Relaxed structures from a DFT study of these cases:
- Hf in place of one Al atom in the top plane of the Al(111) surface
- Hf in place of one Al atom 2.4 Å below the Al(111) surface
- Hf in place of one Al atom 4.7 Å below the Al(111) surface

They can include metastable forms, forms that only their symmetry keeps from distorting, and reference structures, such as a clean host or a free molecule. Many lattices were held, and may come from another functional. Learned potentials proposed many of the starting structures, and made any amorphous part.

A slab (41 Al and 1 Hf atoms), relaxed in rev-vdW-DF2 with the first 14 atoms held:
42
Lattice="7.553 0 0 -3.7765 6.5411 0 0 0 25.2" pbc="T T F"
Al 4.316 0.623 5.5
Al -0.54 1.557 5.5
Al 2.158 2.492 5.5
Al 4.856 3.426 5.5
Al 0 4.361 5.5
Al 2.697 5.295 5.5
Al -2.158 6.23 5.5
Al 5.935 0.311 7.831
Al 1.079 1.246 7.831
Al 3.776 2.18 7.831
Al -1.079 3.115 7.831
Al 1.618 4.049 7.831
Al 4.316 4.984 7.831
Al -0.54 5.918 7.831
Al 0.001 0 10.139
Al 2.695 0.935 10.136
Al 5.396 1.866 10.136
Al 0.543 2.801 10.13
Al 3.24 3.74 10.136
Al -1.622 4.67 10.13
Al 1.08 5.61 10.13
Al 4.331 0.616 12.504
Al -0.552 1.566 12.514
Al 2.148 2.483 12.504
Al 4.856 3.44 12.504
Al 0.002 4.36 12.485
Al 2.699 5.277 12.514
Al -2.14 6.236 12.514
Al 3.78 2.179 14.846
Al -1.109 3.129 14.845
Al 1.624 4.012 14.845
Al -0.507 5.937 14.845
Al 5.951 0.306 14.854
Al 1.072 1.235 14.854
Al 4.316 4.997 14.854
Al 2.695 0.937 17.211
Al 5.399 1.86 17.212
Al 0.518 2.818 17.213
Al 3.247 3.74 17.211
Al -1.588 4.685 17.214
Al 1.081 5.575 17.213
Hf -3.773 6.54 17.195

A slab (41 Al and 1 Hf atoms), relaxed in rev-vdW-DF2 with the first 14 atoms held:
42
Lattice="7.553 0 0 -3.7765 6.5411 0 0 0 25.2" pbc="T T F"
Al 4.316 0.623 5.5
Al -0.54 1.557 5.5
Al 2.158 2.492 5.5
Al 4.856 3.426 5.5
Al 0 4.361 5.5
Al 2.697 5.295 5.5
Al -2.158 6.23 5.5
Al 5.935 0.311 7.831
Al 1.079 1.246 7.831
Al 3.776 2.18 7.831
Al -1.079 3.115 7.831
Al 1.618 4.049 7.831
Al 4.316 4.984 7.831
Al -0.54 5.918 7.831
Al 2.695 0.933 10.113
Al 5.395 1.87 10.103
Al 0.534 2.793 10.14
Al 3.247 3.738 10.141
Al -1.62 4.674 10.114
Al 1.07 5.618 10.142
Al -3.775 6.54 10.11
Al 4.285 0.657 12.467
Al -0.558 1.522 12.466
Al 2.133 2.476 12.5
Al 4.891 3.435 12.468
Al -0.011 4.387 12.501
Al 2.719 5.291 12.5
Al -2.162 6.233 12.49
Al 5.931 0.322 14.828
Al 3.778 2.18 14.829
Al -1.092 3.115 14.828
Al 1.061 1.234 14.876
Hf 1.614 4.052 14.889
Al 4.332 4.986 14.876
Al -0.549 5.941 14.878
Al 5.392 1.87 17.236
Al 2.7 0.962 17.308
Al 0.533 2.793 17.33
Al 3.244 3.741 17.331
Al -1.602 4.653 17.307
Al 1.067 5.615 17.333
Al 3.745 6.533 17.305

A slab (41 Al and 1 Hf atoms), relaxed in rev-vdW-DF2 with the first 14 atoms held:
42
Lattice="7.553 0 0 -3.7765 6.5411 0 0 0 25.2" pbc="T T F"
Al 4.316 0.623 5.5
Al -0.54 1.557 5.5
Al 2.158 2.492 5.5
Al 4.856 3.426 5.5
Al 0 4.361 5.5
Al 2.697 5.295 5.5
Al -2.158 6.23 5.5
Al 5.935 0.311 7.831
Al 1.079 1.246 7.831
Al 3.776 2.18 7.831
Al -1.079 3.115 7.831
Al 1.618 4.049 7.831
Al 4.316 4.984 7.831
Al -0.54 5.918 7.831
Al 2.69 0.95 10.116
Al 5.415 1.871 10.115
Al 0.541 2.804 10.131
Al 3.233 3.758 10.112
Al -1.634 4.659 10.112
Al 1.072 5.59 10.116
Al -3.757 6.536 10.109
Hf 4.319 0.624 12.482
Al -0.521 1.563 12.546
Al 2.15 2.506 12.545
Al 4.873 3.447 12.507
Al 0 4.347 12.546
Al 2.713 5.277 12.507
Al -2.178 6.234 12.506
Al 5.917 0.289 14.862
Al 1.047 1.24 14.874
Al 3.807 2.17 14.86
Al -1.068 3.148 14.876
Al 1.643 4.022 14.875
Al 4.32 4.985 14.853
Al -0.543 5.949 14.861
Al 0.541 2.801 17.24
Al 2.69 0.928 17.281
Al 5.397 1.875 17.281
Al 3.255 3.719 17.271
Al -1.614 4.693 17.274
Al 1.087 5.6 17.281
Al 3.754 6.531 17.276
